Relaxed structures from a DFT study of one Kr atom in amorphous SiBCN with 8% H (modelled as Si28B24N54C8H10)

They can include metastable forms, forms that only their symmetry keeps from distorting, and reference structures, such as a clean host or a free molecule. Many lattices were held, and may come from another functional. Learned potentials proposed many of the starting structures, and made any amorphous part.

A cell of the film with one added Kr (24 B, 8 C, 10 H, 1 Kr, 54 N and 28 Si atoms), relaxed in r2SCAN+rVV10:
125
Lattice="11.104 -0.0794 -0.009 -0.0814 11.1302 0.3757 -0.0096 0.3697 10.8631" pbc="T T T"
N 10.879 7.18 0.235
Si 5.923 3.83 0.299
N 5.584 5.484 0.274
C 2.463 7.539 0.453
N 9.069 8.933 0.549
N 3.826 10.153 0.478
N 10.771 3.322 0.738
B 8.1 7.815 0.705
N 2.257 4.78 0.77
N 10.922 10.316 1.133
H 5.444 5.828 1.232
B 2.185 6.145 1.243
Si 5.715 8.334 1.241
B 9.45 10.14 1.276
C 2.118 1.723 1.362
Si 3.897 2.25 1.375
Si 1.302 3.411 1.421
B 4.8 10.808 1.397
Si 2.912 9.01 1.571
N 8.93 0.027 1.754
N 4.598 0.791 1.85
Si 10.671 6.449 1.788
N 7.131 7.488 1.782
N 6.105 3.352 1.906
B 9.942 3.626 1.911
C 5.989 10.004 1.89
N 9.543 5.002 2.155
B 0.451 9.95 2.338
N 1.245 6.351 2.367
C 4.289 8.203 2.469
N 1.897 10.021 2.589
N 3.878 3.361 2.747
B 5.042 4.199 2.702
Si 2.06 0.539 2.818
N 9.895 7.485 2.809
B 6.954 2.804 2.947
Si 7.342 10.722 2.857
N 9.893 2.619 3.088
B 5.016 9.429 3.081
Si 10.009 0.108 3.247
N 1.136 3.391 3.238
B 8.449 5.063 3.196
N 5.221 5.463 3.153
B 0.165 2.316 3.319
B 9.559 8.772 3.338
N 0.453 0.961 3.461
N 10.628 9.676 3.459
Si 4.896 0.676 3.58
C 6.746 1.224 3.565
N 7.798 3.814 3.581
Si 7.301 7.454 3.574
Si 4.431 6.814 3.695
B 1.476 6.56 3.775
Si 2.745 2.947 3.944
C 8.118 9.069 3.855
B 9.816 6.599 3.956
N 3.174 1.209 4.056
N 8.41 6.176 4.152
N 4.872 10.093 4.377
N 2.817 6.557 4.495
N 5.842 7.545 4.535
N 8.909 0.107 4.597
Si 9.1 3.122 4.558
C 0.134 6.371 4.617
B 7.812 1.118 4.718
H 5.963 4.067 4.976
Si 0.62 4.58 5.145
B 8.094 9.954 5.096
N 2.309 3.895 5.319
Si 5.626 8.943 5.508
N 8.128 2.181 5.638
N 10.234 3.812 5.657
Si 2.859 5.439 5.839
N 5.941 3.576 5.878
H 0.757 9.195 6.121
N 7.074 9.723 6.078
B 7.317 3.192 6.291
Si 0.127 6.932 6.427
N 4.332 5.381 6.655
N 1.203 5.543 6.75
H 8.901 6.7 6.843
N 4.784 8.293 6.845
B 5.066 4.083 6.861
N 0.702 8.53 6.894
H 7.043 10.247 6.946
N 9.767 6.243 7.134
Si 9.645 4.5 7.205
N 7.979 4.01 7.343
H 4.114 8.886 7.338
Si 4.877 6.735 7.608
H 4.504 1.054 7.803
B 1.04 4.846 8.08
N 5.335 3.535 8.201
N 10.876 4.125 8.44
Si 6.776 4.486 8.527
N 6.309 6.205 8.455
Si 1.154 8.949 8.543
N 4.213 1.276 8.757
N 2.261 5.086 8.804
B 2.43 6.511 8.843
N 3.711 7.059 8.828
N 2.794 9.647 8.981
B 4.639 2.616 9.142
N 1.234 7.322 9.125
Kr 7.235 11.258 9.27
H 8.515 7.533 9.582
N 11.002 9.609 9.583
N 10.371 1.504 9.675
H 9.359 1.444 9.781
N 1.759 0.655 9.914
Si 11.006 3.115 9.899
Si 3.705 8.37 9.942
Si 3.148 11.112 9.857
N 1.595 3.057 10.066
N 7.266 3.972 10.09
Si 6.311 6.93 10.057
Si 2.796 4.284 10.192
N 7.949 7.335 10.407
N 5.389 8.398 10.396
Si 0.108 11.249 10.372
H 8.082 4.457 10.475
B 1.111 7.588 10.543
C 4.362 3.314 10.56
B 10.285 8.804 10.663
B 1.866 1.821 10.757

A cell of the film with one added Kr (24 B, 8 C, 10 H, 1 Kr, 54 N and 28 Si atoms), relaxed in r2SCAN+rVV10:
125
Lattice="10.8707 -0.2289 -0.0519 -0.2231 10.5665 0.1916 -0.0563 0.1841 11.2328" pbc="T T T"
H 7.135 0.14 0.09
H 8.91 4.264 0.076
N 10.81 0.004 0.34
Si 4.985 7.101 0.444
N 2.235 1.042 0.617
N 3.29 4.318 0.62
H 2.534 3.653 0.722
Si 8.48 2.129 0.798
N 9.2 3.674 0.857
B 0.85 1.214 0.967
N 6.68 7.359 0.98
N 8.703 8.894 1.062
B 9.359 10.219 1.18
Si 5.676 2.996 1.525
N 3.855 6.821 1.641
N 9 0.741 1.709
N 6.963 1.946 1.667
N 4.174 10.141 1.697
Si 3.267 0.837 1.965
N 0.59 2.119 2.034
Si 3.917 5.121 2.041
B 9.306 4.273 2.178
Si 7.084 5.959 2.212
Si 7.571 8.444 2.329
N 4.324 2.188 2.5
C 5.778 4.618 2.461
N 8.681 5.48 2.553
Si 7.625 0.824 2.755
N 6.749 9.801 2.894
B 0.479 3.163 3.024
B 0.633 1.096 3.122
Si 5.048 9.667 3.122
N 10.047 3.541 3.188
Si 3.21 7.17 3.18
H 0.905 7.533 3.289
C 2.055 0.496 3.413
N 2.804 5.402 3.359
N 1.778 8.026 3.493
C 7.356 7.194 3.622
N 4.538 8.18 3.791
N 10.482 0.896 4.077
B 8.51 6.095 4.099
N 5.202 0.226 4.194
Si 4.748 1.837 4.194
N 7.905 1.776 4.19
B 2.317 1.861 4.313
Si 9.505 2.369 4.295
C 1.484 3.157 4.285
B 2.487 4.395 4.435
Si 6.222 4.506 4.422
Si 1.585 9.409 4.479
Si 5.834 7.406 4.624
N 9.749 6.62 4.849
N 5.217 5.838 4.879
N 7.821 4.987 4.976
H 10.399 5.838 4.973
N -0.039 9.483 5.132
B 0.108 0.326 5.259
N 3.393 1.776 5.286
C 5.763 2.895 5.282
H 5.054 10.327 5.294
B 7.098 2.02 5.405
N 3.268 4.504 5.618
B 0.659 2.56 5.677
B 4.035 5.756 5.664
N 10.171 2.829 5.836
Si 10.173 7.907 5.916
N 2.537 9.386 5.92
N 6.088 8.067 6.249
Si 2.841 0.467 6.281
C 0.979 1.119 6.391
B 7.942 5.139 6.447
Si 4.303 3.462 6.502
N 7.755 1.448 6.576
B 7.485 7.699 6.597
N 8.651 8.56 6.701
C 3.693 6.768 6.757
N 0.678 7.569 6.955
Si 2.387 8.015 7.014
Si 9.098 2.536 7.108
B 5.033 7.508 7.07
N 7.641 6.379 7.204
N 8.128 3.959 7.312
N 5.224 4.683 7.446
H 0.508 6.678 7.428
N 3.942 0.228 7.595
B 7.208 1.14 7.872
N 3.545 2.781 7.941
Si 0.347 0.748 8.146
B 4.285 5.736 8.081
Si 6.614 3.977 8.158
Si 8.585 9.255 8.313
Si 4.561 1.525 8.546
N 9.932 1.729 8.48
N 5.187 7.147 8.543
N 8.001 0.153 8.61
C 6.278 2.16 8.631
N 2.943 8.607 8.623
N 10.196 9.604 8.694
B 2.75 10.066 8.684
Si 6.973 6.662 8.8
H -0.034 9.048 8.849
B 2.942 3.688 8.918
N 1.827 0.306 9.052
N 3.39 5.053 9.206
B 8.772 1.237 9.289
B 4.157 8.11 9.256
N 6.956 5.096 9.513
N 7.781 8.079 9.468
N 2.043 2.976 9.787
N 4.183 0.892 10.14
B 6.719 2.432 10.115
Si 2.502 1.359 10.214
N 8.079 1.981 10.375
H 1.509 3.519 10.457
B 5.993 4.777 10.537
B 3.73 5.1 10.621
N 4.441 8.536 10.61
N 5.915 3.398 10.99
N 5.022 5.772 10.95
Kr 0.42 7.029 11.132
Si 7.43 8.711 11.062
N 6.364 10.073 11.169
H 0.1 10.287 11.217
Si 4.665 10.162 11.257

A cell of the film with one added Kr (24 B, 8 C, 10 H, 1 Kr, 54 N and 28 Si atoms), relaxed in r2SCAN+rVV10:
125
Lattice="10.8707 -0.2289 -0.0519 -0.2231 10.5665 0.1916 -0.0563 0.1841 11.2328" pbc="T T T"
H 9.231 4.77 0.048
N 10.736 -0.052 0.313
H 7.114 0.047 0.258
Si 4.991 6.996 0.333
Si 8.171 2.768 0.413
N 3.292 4.198 0.59
N 2.153 1.158 0.655
H 2.525 3.551 0.73
N 9.226 4.018 0.737
N 6.659 7.118 0.766
B 0.737 1.173 0.986
N 8.677 8.776 1.065
B 9.492 9.933 1.294
N 3.877 6.754 1.553
N 7.398 1.948 1.674
Si 5.879 2.889 1.682
N 4.131 10.102 1.669
Si 3.206 0.782 1.966
N 0.14 2.008 1.974
Si 3.961 5.059 1.977
B 9.341 4.437 2.166
Si 7.125 6.145 2.161
N 9.486 -0.142 2.522
N 4.489 2.069 2.491
C 5.872 4.603 2.463
N 8.702 5.607 2.579
Si 8.048 8.826 2.741
Si 7.924 0.832 2.862
B 0.415 3.097 2.91
N 6.782 9.955 2.879
B -0.015 0.907 3.047
N 10.055 3.636 3.132
Si 3.235 7.149 3.093
Si 5.082 9.673 3.083
C 1.865 0.471 3.339
N 2.851 5.39 3.287
H 0.939 7.454 3.254
N 1.786 7.993 3.449
C 7.433 7.331 3.664
N 4.589 8.146 3.694
C 1.523 3.144 4.042
B 8.534 6.134 4.095
N 5.14 0.114 4.248
Si 4.743 1.744 4.23
B 2.222 1.801 4.181
N 7.898 1.927 4.203
B 2.494 4.361 4.327
N 10.466 1.174 4.377
Si 9.41 2.735 4.415
Si 6.229 4.487 4.397
Si 1.516 9.406 4.404
Si 5.849 7.426 4.609
N 5.258 5.838 4.863
N 9.758 6.622 4.866
N 7.86 4.951 4.951
H 10.415 5.85 5.003
N -0.122 9.505 5.082
N 3.314 1.719 5.187
B 0.051 0.323 5.341
C 5.737 2.866 5.292
H 4.733 10.152 5.293
B 7.088 2.029 5.441
B 0.505 2.355 5.44
N 3.267 4.476 5.529
B 4.032 5.737 5.599
N 10.228 3.016 5.903
Si 10.148 7.926 5.917
N 2.484 9.366 5.855
Si 2.777 0.448 6.231
N 6.055 8.067 6.25
C 0.96 1.063 6.414
B 7.938 5.135 6.439
Si 4.264 3.446 6.46
N 7.778 1.457 6.582
B 7.455 7.702 6.59
C 3.667 6.738 6.707
N 8.625 8.556 6.713
N 0.651 7.586 6.943
B 5.001 7.477 7.044
Si 2.363 7.999 6.954
Si 9.148 2.571 7.119
N 7.609 6.368 7.176
N 8.099 3.947 7.302
N 5.186 4.652 7.426
H 0.472 6.69 7.403
N 3.876 0.198 7.563
B 7.212 1.115 7.851
N 3.496 2.75 7.882
B 4.241 5.705 8.05
Si 0.361 0.729 8.141
Si 6.577 3.955 8.121
Si 8.568 9.23 8.339
Si 4.488 1.489 8.514
N 9.97 1.718 8.458
N 5.147 7.095 8.514
N 8.012 0.147 8.606
C 6.217 2.111 8.597
N 2.914 8.574 8.575
N 10.184 9.59 8.706
B 2.707 10.029 8.661
Si 6.948 6.66 8.783
B 2.872 3.645 8.851
H -0.044 9.035 8.856
N 1.813 0.261 9.091
B 8.828 1.209 9.238
N 3.322 5.004 9.159
B 4.125 8.081 9.21
N 6.958 5.075 9.481
N 7.745 8.068 9.472
N 1.985 2.939 9.736
B 6.746 2.332 10.014
N 4.155 0.89 10.15
Si 2.464 1.35 10.238
N 8.137 2.01 10.251
H 1.479 3.503 10.411
B 6.054 4.761 10.535
B 3.685 4.977 10.573
N 4.443 8.496 10.554
N 4.973 5.624 10.887
H -0.057 10.351 11.028
N 6.254 3.364 11.109
Kr 0.577 7.133 11.123
Si 7.371 8.606 11.141
N 6.354 10.033 11.215
Si 4.647 10.117 11.242

A cell of the film with one added Kr (24 B, 8 C, 10 H, 1 Kr, 54 N and 28 Si atoms), relaxed in r2SCAN+rVV10:
125
Lattice="10.8707 -0.2289 -0.0519 -0.2231 10.5665 0.1916 -0.0563 0.1841 11.2328" pbc="T T T"
H 7.143 0.139 0.121
H 8.877 4.299 0.101
N 10.82 -0.023 0.342
Si 5.001 7.091 0.385
N 3.287 4.312 0.549
N 2.245 1.051 0.563
H 2.526 3.656 0.662
Si 8.482 2.145 0.811
B 0.859 1.204 0.922
N 9.152 3.716 0.892
N 6.692 7.329 0.909
N 8.711 8.877 1.06
B 9.361 10.207 1.178
Si 5.674 2.967 1.493
N 3.877 6.806 1.586
N 8.995 0.731 1.695
N 6.958 1.923 1.655
N 4.177 10.129 1.653
Si 3.275 0.826 1.908
N 0.589 2.115 1.978
Si 3.943 5.101 1.963
Si 7.092 5.924 2.134
B 9.303 4.293 2.217
Si 7.54 8.415 2.282
C 5.8 4.584 2.4
N 4.322 2.173 2.462
N 8.71 5.523 2.606
Si 7.611 0.792 2.737
N 6.739 9.771 2.862
B 0.475 3.132 2.99
H 0.928 7.633 3.025
B 0.645 1.079 3.055
Si 3.22 7.135 3.118
Si 5.034 9.644 3.088
N 10.03 3.488 3.17
C 2.062 0.468 3.336
N 2.837 5.347 3.281
N 1.796 8.024 3.387
C 7.219 7.148 3.493
N 4.49 8.177 3.768
N 10.503 0.878 4.02
N 5.23 0.216 4.15
B 8.314 6.166 4.117
N 7.905 1.722 4.182
B 2.329 1.811 4.237
Si 4.75 1.816 4.157
C 1.506 3.099 4.231
Si 9.502 2.31 4.265
B 2.531 4.335 4.368
Si 6.194 4.479 4.376
Si 1.63 9.39 4.401
Si 5.792 7.372 4.563
N 5.168 5.802 4.782
N 7.756 5.008 4.99
N 0.001 9.487 5.033
Kr 0.505 5.678 5.144
B 0.149 0.328 5.193
N 3.389 1.734 5.221
C 5.769 2.865 5.25
N 9.044 7.022 5.266
H 5.096 10.321 5.251
B 7.096 1.975 5.395
B 0.665 2.504 5.643
N 3.29 4.466 5.572
B 4.024 5.738 5.609
N 10.164 2.748 5.806
H 9.377 6.241 5.841
N 2.579 9.377 5.841
N 6.244 7.932 6.129
Si 10.157 8.197 6.08
Si 2.86 0.45 6.233
C 0.986 1.074 6.369
B 7.8 7.582 6.402
Si 4.345 3.471 6.469
B 7.893 5.1 6.48
N 7.74 1.4 6.572
C 3.741 6.783 6.698
N 8.708 8.693 6.894
B 5.162 7.491 6.982
Si 2.437 8.057 6.992
Si 9.094 2.489 7.083
N 0.657 7.842 7.103
N 8.114 3.9 7.284
N 7.763 6.347 7.269
N 5.269 4.693 7.399
N 3.974 0.231 7.539
H 0.408 7.132 7.797
B 7.212 1.136 7.885
N 3.578 2.782 7.891
B 4.323 5.754 8.021
Si 0.352 0.747 8.157
Si 6.627 3.966 8.16
Si 4.582 1.524 8.506
N 9.945 1.748 8.467
N 5.249 7.158 8.482
Si 8.587 9.299 8.461
C 6.287 2.161 8.632
N 3.004 8.621 8.584
B 2.795 10.078 8.648
N 8.006 0.196 8.67
Si 7.023 6.664 8.783
B 2.964 3.692 8.855
N 10.186 9.676 8.899
N 1.865 0.31 9.003
N 3.406 5.062 9.136
H -0.037 9.13 9.069
B 4.225 8.117 9.194
B 8.791 1.28 9.308
N 6.969 5.087 9.506
N 7.795 8.076 9.505
N 2.064 2.977 9.723
N 4.198 0.877 10.094
B 6.729 2.436 10.112
Si 2.524 1.364 10.166
N 8.102 2.031 10.381
H 1.527 3.52 10.389
B 5.996 4.764 10.513
B 3.731 5.097 10.556
N 4.485 8.535 10.557
N 5.019 5.76 10.901
N 5.909 3.386 10.973
Si 7.432 8.707 11.062
N 6.381 10.079 11.174
Si 4.684 10.155 11.22
H 0.087 10.265 11.201

A cell of the film with one added Kr (24 B, 8 C, 10 H, 1 Kr, 54 N and 28 Si atoms), relaxed in r2SCAN+rVV10:
125
Lattice="10.9012 0.1096 -0.1954 0.1128 10.5023 0.195 -0.1975 0.1943 11.1791" pbc="T T T"
N 1.048 0.573 0.006
B 2.423 1.231 0.053
Si 7.829 2.054 0.118
N 7.613 3.756 0.1
N 5.042 3.923 0.126
B 7.403 7.064 0.09
H 8.49 4.262 0.222
N 0.299 7.451 0.243
Si 3.375 3.788 0.491
B 9.885 7.255 0.649
N 10.825 3.093 0.699
B 1.655 7.609 0.796
Si 9.984 1.525 0.936
Si 3.517 9.641 0.908
N 2.73 2.303 0.999
Si 6.368 4.509 1.107
N 7.085 6.055 1.064
B 6.138 8.648 1.187
N 5.205 9.744 1.173
B 1.113 10.513 1.578
N 3.176 4.902 1.704
N 10.631 0.195 1.82
N 8.495 1.85 1.755
B 1.903 5.519 1.914
N 9.581 6.848 2.032
N 1.98 6.988 2.037
B 0.366 3.445 2.186
N 0.713 4.864 2.285
C 2.515 10.38 2.328
Si 7.881 6.798 2.386
N 6.934 8.266 2.352
Si 2.376 1.88 2.593
C 5.714 4.32 2.961
Si 10.73 6.047 3.147
H 6.925 8.948 3.107
B 8.405 1.965 3.169
Si 3.889 4.487 3.159
Si 10.674 0.818 3.424
C 0.619 2.362 3.367
N 3.457 2.768 3.574
Si 2.34 7.1 3.695
N 7.733 5.85 3.771
N 9.021 0.91 4.037
N 7.779 3.026 4.005
B 6.365 5.348 3.996
Si 2.86 9.986 4.071
Si 6.051 2.744 4.203
N 3.098 5.627 4.235
N 0.697 7.18 4.21
N 3.287 8.374 4.287
Si 8.532 4.467 4.462
C 10.31 4.72 4.522
N 6.413 0.961 4.742
N 1.204 10.399 4.652
N 3.842 0.367 4.942
B 7.951 0.503 4.992
B 3.421 3.007 5.019
H 4.005 8.133 4.965
Si 0.564 3.117 5.122
H 9.391 7.034 5.059
N 5.954 5.563 5.349
B 5.27 0.239 5.391
N 4.821 3.354 5.436
B 0.698 9.636 5.607
N 2.199 3.541 5.68
B 0.525 7.279 5.688
H 3.289 0.256 5.81
Si 2.591 5.249 5.89
N 9.991 6.868 5.882
B 4.962 4.708 5.956
B 9.912 5.344 5.993
N 8.283 4.908 6.228
N 1.616 6.573 6.384
Si 7.069 6.198 6.545
N 7.658 7.816 6.475
C 8.538 10.279 6.533
N 0.029 2.029 6.554
C 0.238 8.809 6.594
Si 9.39 8.31 6.84
N 5.544 9.935 6.819
N 4.013 5.332 6.854
Si 9.595 1.091 7.022
B 8.878 3.866 7.167
H 7.503 2.249 7.323
C 10.309 4.446 7.259
Si 7.135 9.316 7.25
N 8.491 2.492 7.386
H 2.464 0.75 7.777
B 0.068 2.949 7.762
B 1.58 6.614 7.787
N 2.699 10.238 7.927
N 6.238 5.937 8.057
Si 1.086 9.455 8.126
Si 4.365 9.655 8.116
Si 4.551 6.313 8.171
N 1.598 5.273 8.347
Kr 4.256 2.596 8.355
N 4.164 7.998 8.413
B 0.157 5.014 8.538
N 10.733 10.729 8.491
N 9.551 7.87 8.573
H 6.811 6.216 8.852
C 1.393 7.746 8.855
N 7.306 8.834 8.945
N 0.167 2.66 9.234
B 2.429 5.132 9.481
B 8.476 8.147 9.455
N 5.276 10.09 9.523
N 3.61 5.978 9.601
Si 10.587 1.224 9.689
N 10.552 5.467 9.679
Si 3.017 7.646 9.728
Si -0.075 7.12 9.777
B 6.231 9.044 9.843
H 5.059 4.305 10.329
N 2.002 4.282 10.513
N 9.069 1.452 10.579
Si 0.298 3.886 10.551
Si 4.961 0.486 10.742
N 3.269 0.679 10.703
N 8.552 7.596 10.854
N 6.084 1.706 10.959
N 6.177 8.239 11.044
H 5.517 2.584 11.098
N 2.639 8.439 11.264

A cell of the film with one added Kr (24 B, 8 C, 10 H, 1 Kr, 54 N and 28 Si atoms), relaxed in r2SCAN+rVV10:
125
Lattice="10.9012 0.1096 -0.1954 0.1128 10.5023 0.195 -0.1975 0.1943 11.1791" pbc="T T T"
N 1.059 0.58 0.024
B 7.381 7.021 0.022
B 2.429 1.246 0.056
Si 7.824 2.003 0.138
N 7.604 3.695 0.094
N 5.029 3.871 0.087
H 8.473 4.212 0.223
N 0.287 7.443 0.249
Si 3.373 3.782 0.48
B 9.866 7.196 0.622
N 10.832 3.107 0.712
B 1.644 7.616 0.794
Si 3.492 9.655 0.882
Si 9.986 1.552 0.969
N 2.737 2.308 1.013
N 7.081 5.982 0.96
Si 6.348 4.459 1.07
B 6.028 8.528 1.097
N 5.18 9.689 1.102
B 1.014 0.043 1.412
N 3.189 4.909 1.688
N 8.491 1.84 1.79
N 10.664 0.261 1.87
B 1.922 5.535 1.904
N 9.541 6.71 1.962
N 2.002 7.002 2.031
B 0.403 3.457 2.19
N 0.744 4.872 2.285
Si 7.82 6.696 2.319
N 6.696 8.058 2.292
C 2.534 10.393 2.333
Si 2.41 1.889 2.611
C 5.696 4.339 2.951
Si 10.713 6.009 3.136
H 6.572 8.696 3.072
B 8.426 2.044 3.205
Si 3.887 4.503 3.153
C 0.682 2.404 3.38
Si 10.725 0.909 3.47
N 3.493 2.776 3.597
Si 2.336 7.095 3.695
Kr 9.014 8.929 3.71
N 7.716 5.843 3.765
N 7.728 3.076 4
B 6.349 5.351 4.002
N 9.113 1.13 4.146
Si 2.875 9.991 4.074
Si 6.021 2.762 4.199
N 3.113 5.633 4.243
N 0.688 7.141 4.199
N 3.269 8.373 4.302
Si 8.514 4.479 4.486
C 10.299 4.706 4.524
N 6.433 0.998 4.741
N 1.234 10.43 4.677
N 3.872 0.369 4.921
B 7.975 0.636 5.041
B 3.436 3.016 5.047
H 3.97 8.128 4.996
Si 0.58 3.135 5.144
H 9.408 7.006 5.102
B 5.299 0.249 5.375
N 5.957 5.555 5.369
N 4.834 3.336 5.484
B 0.713 9.656 5.617
N 2.213 3.554 5.699
B 0.536 7.259 5.678
H 3.319 0.277 5.791
Si 2.617 5.255 5.905
N 10.022 6.847 5.913
B 4.981 4.688 6
B 9.928 5.332 6.006
N 8.296 4.928 6.246
N 1.648 6.592 6.378
N 7.688 7.832 6.489
C 8.534 10.362 6.548
N 0.057 2.043 6.582
Si 7.078 6.215 6.555
C 0.231 8.828 6.593
N 5.564 9.931 6.791
N 4.025 5.301 6.897
Si 9.418 8.287 6.864
Si 9.61 1.118 7.046
B 8.89 3.886 7.191
Si 7.168 9.356 7.238
C 10.325 4.449 7.273
H 7.519 2.269 7.356
N 8.504 2.52 7.421
H 2.494 0.778 7.767
B 0.083 2.954 7.787
B 1.592 6.636 7.783
N 2.712 10.262 7.901
N 6.251 5.964 8.07
Si 1.094 9.479 8.123
Si 4.368 9.653 8.075
Si 4.559 6.315 8.188
N 1.605 5.3 8.35
N 4.153 8 8.386
B 0.17 5.029 8.542
N 10.743 10.739 8.508
N 9.565 7.881 8.586
C 1.395 7.767 8.848
H 6.825 6.251 8.862
N 7.331 8.874 8.931
N 0.155 2.661 9.257
B 2.437 5.142 9.482
B 8.482 8.169 9.453
N 5.27 10.092 9.477
N 3.613 5.997 9.619
Si 10.593 1.22 9.716
N 10.564 5.477 9.684
Si 3.016 7.662 9.72
Si -0.061 7.129 9.779
B 6.222 9.036 9.792
H 5.049 4.239 10.287
N 2.01 4.267 10.496
N 9.08 1.427 10.618
Si 0.299 3.891 10.556
Si 4.952 0.464 10.703
N 3.269 0.708 10.674
N 8.533 7.601 10.839
N 6.086 1.665 10.941
N 6.13 8.171 10.949
H 5.518 2.543 11.069
N 2.612 8.459 11.248

A cell of the film with one added Kr (24 B, 8 C, 10 H, 1 Kr, 54 N and 28 Si atoms), relaxed in r2SCAN+rVV10:
125
Lattice="10.9012 0.1096 -0.1954 0.1128 10.5023 0.195 -0.1975 0.1943 11.1791" pbc="T T T"
B 2.452 1.232 0.017
Si 7.851 2.091 0.034
N 7.652 3.799 0.115
N 5.053 3.952 0.109
B 7.419 7.075 0.053
N 0.335 7.441 0.212
H 8.527 4.297 0.273
Si 3.39 3.775 0.491
B 9.92 7.216 0.604
N 10.84 3.062 0.667
B 1.683 7.612 0.802
Si 9.983 1.5 0.889
Si 3.617 9.673 0.861
N 2.759 2.28 0.993
Si 6.381 4.525 1.102
N 7.071 6.098 1.059
B 6.349 8.82 1.073
N 5.337 9.867 1.074
B 1.147 10.491 1.536
N 8.478 1.813 1.687
N 3.157 4.887 1.703
N 10.656 0.181 1.769
B 1.889 5.512 1.911
N 9.625 6.768 1.97
N 1.931 6.986 2.065
N 7.329 8.489 2.127
B 0.376 3.413 2.158
N 0.717 4.825 2.269
Si 7.948 6.844 2.331
C 2.559 10.346 2.305
Si 2.384 1.853 2.583
Kr 4.834 7.32 2.617
H 7.463 9.203 2.84
C 5.69 4.296 2.961
B 8.383 1.954 3.104
Si 10.714 5.987 3.126
Si 3.849 4.458 3.17
C 0.615 2.338 3.338
Si 10.649 0.808 3.374
N 3.443 2.747 3.581
N 7.713 5.88 3.729
Si 2.239 7.072 3.756
N 7.771 3.022 3.942
N 8.994 0.893 3.971
B 6.354 5.336 3.981
Si 2.804 9.969 4.081
Si 6.043 2.723 4.18
N 0.603 7.138 4.211
N 3.027 5.585 4.256
Si 8.513 4.465 4.419
C 10.294 4.681 4.499
N 3.015 8.369 4.545
N 1.148 10.395 4.618
N 6.407 0.944 4.694
N 3.831 0.346 4.905
B 7.94 0.49 4.942
B 3.415 2.956 5.036
Si 0.551 3.078 5.101
H 9.374 6.998 5.055
H 3.835 8.145 5.102
B 5.266 0.214 5.335
N 5.945 5.519 5.344
N 4.822 3.294 5.455
B 0.675 9.596 5.561
N 2.188 3.478 5.696
B 0.486 7.234 5.691
H 3.304 0.201 5.787
Si 2.565 5.186 5.918
N 9.966 6.826 5.882
B 4.962 4.651 5.966
B 9.897 5.307 5.974
N 8.275 4.877 6.195
N 1.575 6.515 6.379
N 7.658 7.79 6.441
N 0.011 2.002 6.524
Si 7.066 6.172 6.524
C 8.536 10.269 6.483
C 0.24 8.768 6.562
Si 9.393 8.278 6.816
N 5.544 9.894 6.75
N 4.007 5.267 6.869
Si 9.586 1.069 6.993
B 8.875 3.841 7.142
C 10.308 4.425 7.241
Si 7.142 9.298 7.192
H 7.496 2.229 7.323
N 8.487 2.469 7.367
B 0.067 2.926 7.731
H 2.493 0.747 7.757
B 1.585 6.592 7.777
N 2.714 10.232 7.884
N 6.244 5.923 8.043
Si 1.098 9.438 8.084
Si 4.375 9.634 8.058
Si 4.555 6.287 8.155
N 1.612 5.251 8.338
N 4.181 7.981 8.39
B 0.169 4.989 8.518
N 9.573 7.845 8.543
N 10.74 10.706 8.455
H 6.816 6.228 8.83
C 1.42 7.74 8.835
N 7.336 8.832 8.889
N 0.192 2.642 9.198
B 8.496 8.13 9.416
N 5.302 10.11 9.435
B 2.449 5.108 9.469
Si 10.617 1.207 9.649
N 3.619 5.971 9.591
N 10.575 5.448 9.662
Si 3.039 7.642 9.717
Si -0.049 7.106 9.751
B 6.26 9.065 9.771
H 5.01 4.44 10.325
N 9.09 1.452 10.522
Si 0.321 3.861 10.525
N 2.033 4.24 10.489
Si 5.004 0.566 10.616
N 3.306 0.71 10.631
N 6.122 1.81 10.716
N 8.575 7.569 10.812
H 5.562 2.686 10.88
N 6.219 8.28 10.985
N 0.889 0.751 11.146
N 2.697 8.438 11.275
